Relaxed structures: Fd-3m C(100) on Pnnm FeP2(101)

5 cells of C(100) on 1 of FeP2(101), with [031] along [10-1]; the film is strained by −0.1% and −0.2% in the plane and +0.1% along its normal. The learned potential PET-MAD placed the film on the substrate, for up to three pairs of terminations. DFT then relaxed up to 6 Å on each side of the interface, with the rest of the substrate held and the rest of the film rigid, and the same atoms of each slab alone.

The strained slab of Fd-3m C(100) alone (C80H10), relaxed in r2SCAN+rVV10:
90
Lattice="5.6158 0 0 0 5.6211 0 0 0 28" pbc="T T F"
C 3.87 1.118 6.822
C 0.873 2.398 7.014
C 2.109 3.008 7.009
C 5.375 4.689 7.021
C 0.998 5.3 7.003
C 3.139 2.086 7.65
C 4.315 5.595 7.632
C 0.935 1.04 7.694
C 5.51 3.335 7.691
C 1.973 4.36 7.688
C 4.315 2.745 8.52
C 3.173 4.948 8.513
C 5.408 0.566 8.637
C 2.079 1.512 8.641
C 0.935 3.844 8.729
C 3.738 3.846 9.433
C 2.629 0.434 9.493
C 4.847 1.637 9.493
C 1.503 2.695 9.54
C 0.366 4.995 9.531
C 3.738 1.034 10.384
C 0.367 2.163 10.404
C 2.629 3.277 10.383
C 4.854 4.416 10.38
C 1.497 5.53 10.404
C 0.932 1.036 11.28
C 3.179 2.16 11.28
C 5.425 3.284 11.28
C 2.055 4.409 11.28
C 4.302 5.533 11.28
C 5.425 0.474 12.171
C 2.055 1.598 12.171
C 4.302 2.722 12.171
C 0.932 3.846 12.171
C 3.179 4.971 12.171
C 2.617 0.474 13.061
C 4.863 1.598 13.061
C 1.494 2.722 13.061
C 3.74 3.846 13.061
C 0.371 4.971 13.061
C 3.74 1.036 13.952
C 0.371 2.16 13.952
C 2.617 3.284 13.952
C 4.863 4.409 13.952
C 1.494 5.533 13.952
C 0.932 1.036 14.842
C 3.179 2.16 14.842
C 5.425 3.284 14.842
C 2.055 4.409 14.842
C 4.302 5.533 14.842
C 5.425 0.474 15.733
C 2.055 1.598 15.733
C 4.302 2.722 15.733
C 0.932 3.846 15.733
C 3.179 4.971 15.733
C 2.616 0.473 16.619
C 4.863 1.597 16.619
C 1.493 2.722 16.619
C 3.74 3.846 16.619
C 0.37 4.97 16.619
C 3.74 1.035 17.508
C 0.37 2.159 17.508
C 2.617 3.284 17.508
C 4.863 4.408 17.508
C 1.493 5.532 17.508
C 0.93 1.034 18.392
C 3.176 2.158 18.392
C 5.422 3.283 18.392
C 2.053 4.407 18.392
C 4.299 5.531 18.392
C 5.42 0.472 19.292
C 2.05 1.596 19.292
C 4.296 2.72 19.292
C 0.927 3.844 19.292
C 3.173 4.969 19.292
C 2.749 0.54 20.127
C 4.995 1.664 20.127
C 1.625 2.789 20.127
C 3.872 3.913 20.127
C 0.502 5.037 20.127
H 3.649 0.989 20.38
H 0.28 2.113 20.38
H 2.526 3.237 20.38
H 4.772 4.362 20.38
H 1.403 5.486 20.38
H 2.397 0.363 21.145
H 4.644 1.487 21.145
H 1.274 2.611 21.145
H 3.521 3.735 21.145
H 0.151 4.86 21.145
